Relaxed surfaces of SrZrNi2As2 (P63/mmc)

Miller indices refer to the conventional cell with roughly a = 4.0 Å, c = 16.0 Å. A slab's termination, or an adsorbate's site, needn't be the most stable one. Unless it was free, the lattice is the bulk crystal's, which may come from another functional.

A (10-11) slab (16 As, 16 Ni, 8 Sr and 8 Zr atoms), relaxed in r2SCAN with the first 18 atoms held:
48
Lattice="4.0097 0 0 2.0049 16.3512 0 0 0 28.4077" pbc="T T F"
Ni 4.01 5.281 12.119
Sr 2.005 10.973 12.172
As 2.005 0.51 12.267
As 4.01 8.563 12.833
Zr 2.005 14.876 13.02
As 2.005 4.838 13.208
As 4.01 12.891 13.773
Sr 4.01 2.429 13.869
Ni 2.005 8.121 13.921
Ni 4.01 16.173 14.487
Zr 4.01 6.332 14.717
Ni 2.005 12.842 14.947
Ni 2.005 4.543 15.513
Sr 4.01 10.235 15.565
As 2.005 16.124 15.66
As 2.005 7.826 16.226
Zr 4.01 14.139 16.414
As 4.01 4.101 16.601
Ni 2.005 0.033 7.75
Ni 2.005 14.806 8.408
Zr 4.01 7.689 8.491
As 4.01 0.857 8.593
Sr 4.01 11.884 8.623
Ni 2.005 6.07 8.937
As 2.005 9.473 9.295
As 4.01 5.299 9.801
Zr 4.01 15.446 9.953
Sr 2.005 2.936 10.089
As 2.005 13.445 10.346
Ni 4.01 8.962 10.54
Ni 4.01 0.554 10.992
Zr 2.005 7.064 11.264
Ni 4.01 13.413 11.544
As 2.005 12.104 17.101
Sr 2.005 1.723 17.285
Ni 4.01 7.464 17.43
Zr 2.005 5.637 17.853
Ni 2.005 15.468 17.905
Ni 4.01 11.911 18.234
Ni 4.01 4.216 19.144
As 4.01 15.374 19.156
Sr 2.005 9.366 19.445
Zr 2.005 13.22 19.574
As 4.01 6.737 19.678
As 2.005 3.316 20.029
Ni 2.005 5.636 20.267
As 4.01 11.663 20.536
Sr 4.01 1.083 20.572
